Relaxed structures from a DFT study of BuSH adsorbed on Ru(0001), with a quarter layer of O in hcp hollows (2×2)

They can include metastable forms and reference structures, such as a clean host or a free molecule. Learned potentials proposed many of the starting structures, and made any amorphous part.

A slab (C4H10O4Ru64S), relaxed in r2SCAN+rVV10 with the first 32 atoms held:
83
Lattice="10.788 0 0 -5.394 9.3427 0 0 0 28" pbc="T T F"
Ru 0 1.557 5
Ru 2.697 1.557 5
Ru 5.394 1.557 5
Ru 8.091 1.557 5
Ru -1.349 3.893 5
Ru 1.349 3.893 5
Ru 4.045 3.893 5
Ru 6.743 3.893 5
Ru -2.697 6.229 5
Ru 0 6.229 5
Ru 2.697 6.229 5
Ru 5.394 6.229 5
Ru -4.045 8.564 5
Ru -1.349 8.564 5
Ru 1.349 8.564 5
Ru 4.045 8.564 5
Ru 1.349 0.779 7.126
Ru 4.045 0.779 7.126
Ru 6.743 0.779 7.126
Ru 9.44 0.779 7.126
Ru 0 3.114 7.126
Ru 2.697 3.114 7.126
Ru 5.394 3.114 7.126
Ru 8.091 3.114 7.126
Ru -1.349 5.45 7.126
Ru 1.349 5.45 7.126
Ru 4.045 5.45 7.126
Ru 6.743 5.45 7.126
Ru -2.697 7.786 7.126
Ru 0 7.786 7.126
Ru 2.697 7.786 7.126
Ru 5.394 7.786 7.126
Ru 0.007 1.552 9.215
Ru 5.402 1.554 9.215
Ru -2.692 6.226 9.215
Ru 2.705 6.226 9.213
Ru 2.702 1.528 9.271
Ru 8.095 1.531 9.271
Ru -1.322 3.905 9.27
Ru 1.325 3.909 9.263
Ru 4.073 3.904 9.273
Ru 6.718 3.908 9.274
Ru 0.005 6.199 9.267
Ru 5.399 6.204 9.274
Ru -4.02 8.573 9.274
Ru -1.373 8.577 9.27
Ru 1.375 8.574 9.267
Ru 4.025 8.577 9.269
Ru 9.366 0.745 11.349
Ru 2.696 3.115 11.263
Ru 8.091 3.114 11.277
Ru 0 7.785 11.263
Ru 5.381 7.792 11.345
Ru 2.682 7.87 11.348
Ru 1.445 0.74 11.354
Ru 3.975 0.736 11.363
Ru 6.822 0.724 11.351
Ru 0.006 3.216 11.35
Ru 5.391 3.2 11.363
Ru -1.26 5.404 11.358
Ru 1.275 5.409 11.36
Ru 4.12 5.389 11.356
Ru 6.672 5.395 11.36
Ru -2.684 7.874 11.36
O 0.027 1.583 12.476
O 5.41 1.553 12.5
O -2.679 6.218 12.488
O 2.7 6.222 12.509
H 8.921 0.336 13.694
H 8.07 2.637 13.682
S 5.434 7.511 13.73
H 4.216 6.991 14.005
H 0.638 0.342 14.417
C 9.284 0.335 14.732
C 8.082 2.563 14.785
C 5.253 9.014 14.779
H -0.583 2.271 14.854
H 7.146 2.076 15.068
C 9.306 1.779 15.236
H 8.081 3.582 15.174
H 3.158 9.082 15.29
H 5.521 8.688 15.787
H 9.379 1.792 16.329

A slab (C4H10O4Ru64S), relaxed in r2SCAN+rVV10 with the first 32 atoms held:
83
Lattice="10.788 0 0 -5.394 9.3427 0 0 0 28" pbc="T T F"
Ru 0 1.557 5
Ru 2.697 1.557 5
Ru 5.394 1.557 5
Ru 8.091 1.557 5
Ru -1.349 3.893 5
Ru 1.349 3.893 5
Ru 4.045 3.893 5
Ru 6.743 3.893 5
Ru -2.697 6.229 5
Ru 0 6.229 5
Ru 2.697 6.229 5
Ru 5.394 6.229 5
Ru -4.045 8.564 5
Ru -1.349 8.564 5
Ru 1.349 8.564 5
Ru 4.045 8.564 5
Ru 1.349 0.779 7.126
Ru 4.045 0.779 7.126
Ru 6.743 0.779 7.126
Ru 9.44 0.779 7.126
Ru 0 3.114 7.126
Ru 2.697 3.114 7.126
Ru 5.394 3.114 7.126
Ru 8.091 3.114 7.126
Ru -1.349 5.45 7.126
Ru 1.349 5.45 7.126
Ru 4.045 5.45 7.126
Ru 6.743 5.45 7.126
Ru -2.697 7.786 7.126
Ru 0 7.786 7.126
Ru 2.697 7.786 7.126
Ru 5.394 7.786 7.126
Ru 0.007 1.554 9.214
Ru 5.401 1.554 9.214
Ru -2.691 6.223 9.215
Ru 2.704 6.221 9.214
Ru 2.702 1.532 9.274
Ru 8.098 1.528 9.269
Ru -1.321 3.903 9.273
Ru 1.327 3.905 9.27
Ru 4.071 3.904 9.271
Ru 6.719 3.906 9.268
Ru 0.005 6.199 9.275
Ru 5.398 6.2 9.27
Ru -4.018 8.574 9.273
Ru -1.373 8.577 9.269
Ru 1.377 8.574 9.267
Ru 4.023 8.579 9.265
Ru 2.696 3.107 11.342
Ru 8.09 3.114 11.27
Ru 0.001 7.787 11.265
Ru 5.394 7.786 11.264
Ru 1.427 0.72 11.358
Ru 3.973 0.72 11.351
Ru 6.836 0.722 11.353
Ru 9.366 0.735 11.362
Ru -0.013 3.197 11.354
Ru 5.405 3.196 11.353
Ru -1.266 5.401 11.363
Ru 1.264 5.418 11.36
Ru 4.137 5.415 11.355
Ru 6.668 5.41 11.355
Ru -2.699 7.87 11.364
Ru 2.7 7.876 11.356
O 5.414 1.528 12.478
O 0.003 1.551 12.511
O -2.691 6.222 12.5
O 2.708 6.239 12.485
S 2.465 3.325 13.723
H 5.233 3.804 13.791
H 1.51 2.409 13.995
H 7.68 3.64 14.002
H 4.008 1.579 14.364
C 3.777 2.563 14.768
C 5.007 3.451 14.808
H 6.309 1.747 14.854
C 7.519 3.51 15.082
C 6.24 2.724 15.341
H 4.804 4.354 15.394
H 8.393 2.998 15.485
H 7.475 4.511 15.517
H 3.322 2.455 15.755
H 6.125 2.536 16.414

A slab (C4H10O4Ru64S), relaxed in r2SCAN+rVV10 with the first 32 atoms held:
83
Lattice="10.788 0 0 -5.394 9.3427 0 0 0 28" pbc="T T F"
Ru 0 1.557 5
Ru 2.697 1.557 5
Ru 5.394 1.557 5
Ru 8.091 1.557 5
Ru -1.349 3.893 5
Ru 1.349 3.893 5
Ru 4.045 3.893 5
Ru 6.743 3.893 5
Ru -2.697 6.229 5
Ru 0 6.229 5
Ru 2.697 6.229 5
Ru 5.394 6.229 5
Ru -4.045 8.564 5
Ru -1.349 8.564 5
Ru 1.349 8.564 5
Ru 4.045 8.564 5
Ru 1.349 0.779 7.126
Ru 4.045 0.779 7.126
Ru 6.743 0.779 7.126
Ru 9.44 0.779 7.126
Ru 0 3.114 7.126
Ru 2.697 3.114 7.126
Ru 5.394 3.114 7.126
Ru 8.091 3.114 7.126
Ru -1.349 5.45 7.126
Ru 1.349 5.45 7.126
Ru 4.045 5.45 7.126
Ru 6.743 5.45 7.126
Ru -2.697 7.786 7.126
Ru 0 7.786 7.126
Ru 2.697 7.786 7.126
Ru 5.394 7.786 7.126
Ru 0.009 1.555 9.216
Ru 5.402 1.554 9.213
Ru -2.689 6.224 9.214
Ru 2.704 6.222 9.214
Ru 2.701 1.531 9.273
Ru 8.095 1.528 9.268
Ru -1.321 3.902 9.27
Ru 1.325 3.907 9.265
Ru 4.07 3.901 9.272
Ru 6.719 3.907 9.268
Ru 0.007 6.2 9.27
Ru 5.4 6.2 9.274
Ru -4.017 8.574 9.274
Ru -1.372 8.577 9.269
Ru 1.376 8.575 9.268
Ru 4.022 8.578 9.265
Ru 2.7 3.108 11.338
Ru 8.091 3.114 11.263
Ru 0.001 7.785 11.266
Ru 5.394 7.787 11.266
Ru 1.429 0.718 11.359
Ru 3.976 0.723 11.353
Ru 6.827 0.73 11.362
Ru 9.359 0.731 11.357
Ru -0.01 3.196 11.356
Ru 5.411 3.197 11.353
Ru -1.265 5.402 11.356
Ru 1.269 5.418 11.353
Ru 4.142 5.414 11.359
Ru 6.67 5.405 11.362
Ru -2.695 7.871 11.365
Ru 2.696 7.879 11.356
O -0.004 1.535 12.492
O 5.405 1.549 12.507
O -2.69 6.222 12.498
O 2.704 6.24 12.485
S 2.994 3.32 13.701
H 0.044 3.871 13.875
H 3.828 2.297 13.985
H -0.672 6.243 14.297
H 1.275 1.804 14.479
H 1.706 5.574 14.685
C 1.631 2.775 14.82
C 0.509 3.794 14.869
C 0.913 5.188 15.332
C -0.264 6.154 15.309
H -0.271 3.388 15.524
H 0.032 7.151 15.638
H 2.116 2.673 15.794
H -1.078 5.811 15.954
H 1.337 5.129 16.341

A slab (C4H10O4Ru64S), relaxed in r2SCAN+rVV10 with the first 32 atoms held:
83
Lattice="10.788 0 0 -5.394 9.3427 0 0 0 28" pbc="T T F"
Ru 0 1.557 5
Ru 2.697 1.557 5
Ru 5.394 1.557 5
Ru 8.091 1.557 5
Ru -1.349 3.893 5
Ru 1.349 3.893 5
Ru 4.045 3.893 5
Ru 6.743 3.893 5
Ru -2.697 6.229 5
Ru 0 6.229 5
Ru 2.697 6.229 5
Ru 5.394 6.229 5
Ru -4.045 8.564 5
Ru -1.349 8.564 5
Ru 1.349 8.564 5
Ru 4.045 8.564 5
Ru 1.349 0.779 7.126
Ru 4.045 0.779 7.126
Ru 6.743 0.779 7.126
Ru 9.44 0.779 7.126
Ru 0 3.114 7.126
Ru 2.697 3.114 7.126
Ru 5.394 3.114 7.126
Ru 8.091 3.114 7.126
Ru -1.349 5.45 7.126
Ru 1.349 5.45 7.126
Ru 4.045 5.45 7.126
Ru 6.743 5.45 7.126
Ru -2.697 7.786 7.126
Ru 0 7.786 7.126
Ru 2.697 7.786 7.126
Ru 5.394 7.786 7.126
Ru 0.006 1.551 9.215
Ru 5.401 1.553 9.215
Ru -2.692 6.226 9.215
Ru 2.705 6.226 9.214
Ru 2.703 1.529 9.273
Ru 8.096 1.531 9.268
Ru -1.321 3.903 9.268
Ru 1.324 3.906 9.264
Ru 4.073 3.904 9.273
Ru 6.718 3.908 9.271
Ru 0.004 6.199 9.268
Ru 5.398 6.203 9.275
Ru -4.021 8.571 9.273
Ru -1.374 8.577 9.274
Ru 1.374 8.575 9.267
Ru 4.025 8.576 9.268
Ru 2.696 3.115 11.264
Ru 8.092 3.115 11.264
Ru 0.001 7.786 11.271
Ru 5.379 7.793 11.345
Ru 2.687 7.868 11.343
Ru 1.441 0.744 11.353
Ru 3.971 0.737 11.364
Ru 6.827 0.735 11.351
Ru 9.36 0.749 11.35
Ru 0.001 3.201 11.361
Ru 5.394 3.198 11.364
Ru -1.262 5.397 11.359
Ru 1.267 5.399 11.352
Ru 4.126 5.389 11.358
Ru 6.672 5.395 11.36
Ru -2.685 7.873 11.362
O 5.407 1.546 12.502
O 0.011 1.559 12.505
O -2.679 6.217 12.486
O 2.689 6.211 12.485
S 5.621 7.843 13.736
H 2.978 9.15 13.802
H 0.669 8.113 13.876
H -5.027 9.163 13.996
H 3.624 6.743 14.387
H 1.335 6.691 14.677
C 4.124 7.624 14.789
C 3.216 8.839 14.829
C 0.926 7.686 14.857
H 9.154 0.333 15.281
H -0.004 7.575 15.416
C 1.907 8.599 15.585
H 6.827 0.228 15.751
H 4.513 7.384 15.781
H 2.127 8.191 16.579

A slab (C4H10O4Ru64S), relaxed in rev-vdW-DF2 with the first 32 atoms held:
83
Lattice="10.8452 0 0 -5.4226 9.3922 0 0 0 28.1484" pbc="T T F"
Ru 0 1.565 5.027
Ru 2.711 1.565 5.027
Ru 5.423 1.565 5.027
Ru 8.134 1.565 5.027
Ru -1.356 3.914 5.027
Ru 1.356 3.914 5.027
Ru 4.066 3.914 5.027
Ru 6.779 3.914 5.027
Ru -2.711 6.262 5.027
Ru 0 6.262 5.027
Ru 2.711 6.262 5.027
Ru 5.423 6.262 5.027
Ru -4.066 8.609 5.027
Ru -1.356 8.609 5.027
Ru 1.356 8.609 5.027
Ru 4.066 8.609 5.027
Ru 1.356 0.783 7.164
Ru 4.066 0.783 7.164
Ru 6.779 0.783 7.164
Ru 9.49 0.783 7.164
Ru 0 3.131 7.164
Ru 2.711 3.131 7.164
Ru 5.423 3.131 7.164
Ru 8.134 3.131 7.164
Ru -1.356 5.479 7.164
Ru 1.356 5.479 7.164
Ru 4.066 5.479 7.164
Ru 6.779 5.479 7.164
Ru -2.711 7.827 7.164
Ru 0 7.827 7.164
Ru 2.711 7.827 7.164
Ru 5.423 7.827 7.164
Ru 2.715 1.538 9.319
Ru 8.137 1.541 9.318
Ru 0.006 1.561 9.266
Ru 5.429 1.562 9.266
Ru -1.331 3.924 9.315
Ru 1.334 3.928 9.311
Ru 4.092 3.923 9.318
Ru 6.756 3.928 9.318
Ru 0.005 6.235 9.314
Ru 5.427 6.239 9.319
Ru -2.706 6.259 9.265
Ru 2.718 6.259 9.264
Ru -4.044 8.618 9.321
Ru -1.379 8.622 9.318
Ru 1.38 8.62 9.316
Ru 4.048 8.622 9.317
Ru 2.71 3.131 11.326
Ru 8.134 3.132 11.33
Ru 0 7.826 11.327
Ru 1.447 0.745 11.416
Ru 3.996 0.742 11.422
Ru 6.859 0.733 11.416
Ru 9.415 0.755 11.413
Ru 0.002 3.227 11.414
Ru 5.421 3.214 11.422
Ru -1.268 5.431 11.418
Ru 1.283 5.439 11.421
Ru 4.139 5.418 11.412
Ru 6.71 5.422 11.418
Ru 5.41 7.83 11.404
Ru -2.699 7.913 11.419
Ru 2.697 7.91 11.409
O 0.02 1.587 12.552
O 5.434 1.561 12.566
O -2.692 6.252 12.551
O 2.717 6.255 12.575
S 5.503 7.501 13.789
H 8.944 0.257 13.863
H 4.277 6.97 14.071
H 7.657 2.358 14.31
H 0.626 0.317 14.476
C 9.338 0.196 14.898
C 5.313 8.993 14.868
H -0.781 2.219 15.004
C 7.934 2.253 15.373
H 3.227 8.913 15.438
C 9.307 1.597 15.512
H 7.921 3.257 15.821
H 7.147 1.653 15.855
H 5.645 8.664 15.865
H 9.6 1.546 16.575

A slab (C4H10O4Ru64S), relaxed in vdW-DF2 with the first 32 atoms held:
83
Lattice="11.1785 0 0 -5.5893 9.6809 0 0 0 29.0136" pbc="T T F"
Ru 0 1.613 5.181
Ru 2.795 1.613 5.181
Ru 5.589 1.613 5.181
Ru 8.384 1.613 5.181
Ru -1.398 4.034 5.181
Ru 1.398 4.034 5.181
Ru 4.191 4.034 5.181
Ru 6.987 4.034 5.181
Ru -2.795 6.455 5.181
Ru 0 6.455 5.181
Ru 2.795 6.455 5.181
Ru 5.589 6.455 5.181
Ru -4.191 8.874 5.181
Ru -1.398 8.874 5.181
Ru 1.398 8.874 5.181
Ru 4.191 8.874 5.181
Ru 1.398 0.807 7.384
Ru 4.191 0.807 7.384
Ru 6.987 0.807 7.384
Ru 9.782 0.807 7.384
Ru 0 3.227 7.384
Ru 2.795 3.227 7.384
Ru 5.589 3.227 7.384
Ru 8.384 3.227 7.384
Ru -1.398 5.647 7.384
Ru 1.398 5.647 7.384
Ru 4.191 5.647 7.384
Ru 6.987 5.647 7.384
Ru -2.795 8.068 7.384
Ru 0 8.068 7.384
Ru 2.795 8.068 7.384
Ru 5.589 8.068 7.384
Ru 0.006 1.61 9.541
Ru 5.595 1.61 9.541
Ru -2.79 6.452 9.541
Ru 2.801 6.452 9.541
Ru 2.798 1.581 9.608
Ru 8.387 1.583 9.605
Ru -1.366 4.048 9.605
Ru 4.222 4.046 9.607
Ru 1.37 4.051 9.6
Ru 6.959 4.051 9.605
Ru 0.005 6.422 9.605
Ru 5.594 6.43 9.615
Ru -4.168 8.884 9.617
Ru -1.426 8.89 9.606
Ru 1.426 8.887 9.605
Ru 4.172 8.887 9.61
Ru 2.793 3.228 11.666
Ru 8.384 3.229 11.667
Ru 0 8.067 11.666
Ru 1.504 0.763 11.77
Ru 4.109 0.76 11.778
Ru 7.081 0.751 11.771
Ru 9.689 0.772 11.761
Ru 0.002 3.338 11.772
Ru 5.588 3.324 11.776
Ru -1.295 5.591 11.775
Ru 1.311 5.599 11.778
Ru 4.279 5.575 11.766
Ru 6.907 5.58 11.77
Ru 5.577 8.072 11.762
Ru -2.779 8.171 11.772
Ru 2.778 8.168 11.762
O 0.014 1.628 12.897
O 5.603 1.609 12.911
O -2.779 6.447 12.892
O 2.804 6.45 12.914
S 5.666 7.768 14.297
H 9.21 0.236 14.437
H 4.437 7.258 14.562
H 0.579 0.352 14.903
H 7.786 2.267 15.034
C 9.648 0.195 15.44
C 5.483 9.317 15.356
H -0.905 2.262 15.466
C 9.61 1.615 16.049
H 3.429 9.196 16.027
C 8.186 2.206 16.051
H 5.867 9.032 16.337
H 8.181 3.213 16.473
H 7.501 1.589 16.639
H 10.005 1.59 17.071
